Relaxed structures: RbBa2TaO5

Films of RbBa2TaO5 were cut with (010) or (100) faces. Each has the bulk's composition, and bare surfaces. Indices refer to the conventional cell of the ordered crystal (Immm). The in-plane lattice was held at the bulk's, and all atoms relaxed.

RbBa2TaO5 (Immm), relaxed in HSE06 (VASP):
{"group": "Immm", "cell": {"a": 4.061, "b": 6.532, "c": 12.032}, "sites": [["Ba", "4j", 0, 0.5, 0.2256], ["O", "2d", 0, 0.5, 0], ["O", "8l", 0, 0.2076, 0.3781], ["Rb", "2a", 0, 0, 0], ["Ta", "2c", 0, 0, 0.5]]}

The (010) surface of RbBa2TaO5 (Immm), 12.9 Å film, relaxed in HSE06 (VASP):
36
Lattice="12.0327 0 0 0 4.0613 0 0 0 25.4327" pbc="T T F"
O 1.512 2.031 6.686
O 10.52 2.031 6.686
Ba 2.588 0 7.672
Ba 9.445 0 7.672
Ta 0 2.031 7.88
O 0 0 7.966
Rb 6.016 2.031 8.252
O 1.461 2.031 9.326
O 10.572 2.031 9.326
O 4.592 0 9.59
O 7.44 0 9.59
Rb 0 0 11.007
O 6.016 2.031 11.01
Ta 6.016 0 11.062
Ba 3.261 2.031 11.053
Ba 8.771 2.031 11.053
O 4.534 0 12.338
O 7.498 0 12.338
O 1.482 2.031 13.094
O 10.551 2.031 13.094
O 0 0 14.423
Ba 2.755 0 14.38
Ba 9.278 0 14.38
Ta 0 2.031 14.371
Rb 6.016 2.031 14.425
O 1.424 2.031 15.843
O 10.609 2.031 15.843
O 4.556 0 16.107
O 7.477 0 16.107
Rb 0 0 17.181
O 6.016 2.031 17.467
Ta 6.016 0 17.553
Ba 3.428 2.031 17.76
Ba 8.604 2.031 17.76
O 4.504 0 18.746
O 7.529 0 18.746

The (010) surface of RbBa2TaO5 (Immm), 12.9 Å film, relaxed in PBEsol (VASP):
36
Lattice="11.9984 0 0 0 4.0456 0 0 0 25.4327" pbc="T T F"
O 1.526 2.023 6.716
O 10.473 2.023 6.716
Ba 2.584 0 7.724
Ba 9.414 0 7.724
Ta 0 2.023 7.902
O 0 0 7.999
Rb 5.999 2.023 8.291
O 1.461 2.023 9.362
O 10.538 2.023 9.362
O 4.572 0 9.607
O 7.426 0 9.607
Rb 0 0 11.01
O 5.999 2.023 11.035
Ta 5.999 0 11.086
Ba 3.259 2.023 11.069
Ba 8.74 2.023 11.069
O 4.508 0 12.363
O 7.491 0 12.363
O 1.491 2.023 13.07
O 10.507 2.023 13.07
Ta 0 2.023 14.347
O 0 0 14.397
Ba 2.741 0 14.364
Ba 9.258 0 14.364
Rb 5.999 2.023 14.423
O 1.427 2.023 15.826
O 10.572 2.023 15.826
O 4.539 0 16.071
O 7.46 0 16.071
Rb 0 0 17.142
O 5.999 2.023 17.434
Ta 5.999 0 17.53
Ba 3.415 2.023 17.708
Ba 8.583 2.023 17.708
O 4.474 0 18.717
O 7.525 0 18.717

The (010) surface of RbBa2TaO5 (Immm), 12.9 Å film, relaxed in r2SCAN (VASP):
36
Lattice="12.0831 0 0 0 4.0623 0 0 0 25.4327" pbc="T T F"
O 1.518 2.031 6.67
O 10.565 2.031 6.67
Ba 2.608 0 7.673
Ba 9.475 0 7.673
Ta 0 2.031 7.867
O 0 0 7.965
Rb 6.042 2.031 8.252
O 1.467 2.031 9.322
O 10.616 2.031 9.322
O 4.61 0 9.593
O 7.473 0 9.593
Rb 0 0 11.012
O 6.042 2.031 11.019
Ta 6.042 0 11.074
Ba 3.269 2.031 11.053
Ba 8.814 2.031 11.053
O 4.557 0 12.358
O 7.526 0 12.358
O 1.484 2.031 13.074
O 10.599 2.031 13.074
O 0 0 14.414
Ba 2.772 0 14.38
Ba 9.311 0 14.38
Ta 0 2.031 14.359
Rb 6.042 2.031 14.421
O 1.431 2.031 15.84
O 10.652 2.031 15.84
O 4.574 0 16.11
O 7.509 0 16.11
Rb 0 0 17.181
O 6.042 2.031 17.468
Ta 6.042 0 17.566
Ba 3.434 2.031 17.76
Ba 8.649 2.031 17.76
O 4.524 0 18.763
O 7.559 0 18.763

The (100) surface of RbBa2TaO5 (Immm), 8.1 Å film, relaxed in HSE06 (VASP):
36
Lattice="12.0327 0 0 0 6.5328 0 0 0 19.0683" pbc="T T F"
O 6.016 0 6.212
Ba 3.083 0 6.333
Ba 8.949 0 6.333
Rb 6.016 3.266 6.644
O 1.425 1.907 6.729
O 10.608 1.907 6.729
O 1.425 4.626 6.729
O 10.608 4.626 6.729
Ta 0 3.266 6.923
Ta 6.016 0 8.086
O 4.532 1.355 8.251
O 7.501 1.355 8.251
O 4.532 5.178 8.251
O 7.501 5.178 8.251
Rb 0 0 8.548
Ba 2.75 3.266 8.626
Ba 9.283 3.266 8.626
O 0 3.266 8.776
O 6.016 0 10.292
Ba 3.267 0 10.442
Ba 8.766 0 10.442
Rb 6.016 3.266 10.521
O 1.485 1.911 10.818
O 10.548 1.911 10.818
O 1.485 4.622 10.818
O 10.548 4.622 10.818
Ta 0 3.266 10.982
Ta 6.016 0 12.145
O 4.592 1.359 12.34
O 7.441 1.359 12.34
O 4.592 5.174 12.34
O 7.441 5.174 12.34
Rb 0 0 12.425
Ba 2.933 3.266 12.736
Ba 9.1 3.266 12.736
O 0 3.266 12.856

The (100) surface of RbBa2TaO5 (Immm), 8.1 Å film, relaxed in PBEsol (VASP):
36
Lattice="11.9984 0 0 0 6.4742 0 0 0 19.0683" pbc="T T F"
O 5.999 0 6.2
Ba 3.096 0 6.353
Ba 8.902 0 6.353
Rb 5.999 3.237 6.666
O 1.431 1.874 6.771
O 10.568 1.874 6.771
O 1.431 4.601 6.771
O 10.568 4.601 6.771
Ta 0 3.237 6.949
Ta 5.999 0 8.085
O 4.509 1.357 8.246
O 7.489 1.357 8.246
O 4.509 5.117 8.246
O 7.489 5.117 8.246
Rb 0 0 8.556
Ba 2.736 3.237 8.648
Ba 9.262 3.237 8.648
O 0 3.237 8.809
O 5.999 0 10.26
Ba 3.263 0 10.42
Ba 8.736 0 10.42
Rb 5.999 3.237 10.512
O 1.49 1.88 10.823
O 10.509 1.88 10.823
O 1.49 4.594 10.823
O 10.509 4.594 10.823
Ta 0 3.237 10.983
Ta 5.999 0 12.119
O 4.569 1.364 12.297
O 7.43 1.364 12.297
O 4.569 5.111 12.297
O 7.43 5.111 12.297
Rb 0 0 12.402
Ba 2.903 3.237 12.715
Ba 9.096 3.237 12.715
O 0 3.237 12.868

The (100) surface of RbBa2TaO5 (Immm), 8.1 Å film, relaxed in r2SCAN (VASP):
36
Lattice="12.0831 0 0 0 6.5304 0 0 0 19.0683" pbc="T T F"
O 6.042 0 6.191
Ba 3.095 0 6.322
Ba 8.988 0 6.322
Rb 6.042 3.265 6.635
O 1.43 1.899 6.749
O 10.653 1.899 6.749
O 1.43 4.631 6.749
O 10.653 4.631 6.749
Ta 0 3.265 6.94
Ta 6.042 0 8.072
O 4.554 1.362 8.241
O 7.529 1.362 8.241
O 4.554 5.168 8.241
O 7.529 5.168 8.241
Rb 0 0 8.585
Ba 2.766 3.265 8.642
Ba 9.317 3.265 8.642
O 0 3.265 8.797
O 6.042 0 10.271
Ba 3.275 0 10.426
Ba 8.808 0 10.426
Rb 6.042 3.265 10.484
O 1.488 1.903 10.828
O 10.595 1.903 10.828
O 1.488 4.627 10.828
O 10.595 4.627 10.828
Ta 0 3.265 10.996
Ta 6.042 0 12.129
O 4.612 1.366 12.32
O 7.471 1.366 12.32
O 4.612 5.164 12.32
O 7.471 5.164 12.32
Rb 0 0 12.433
Ba 2.946 3.265 12.746
Ba 9.137 3.265 12.746
O 0 3.265 12.877
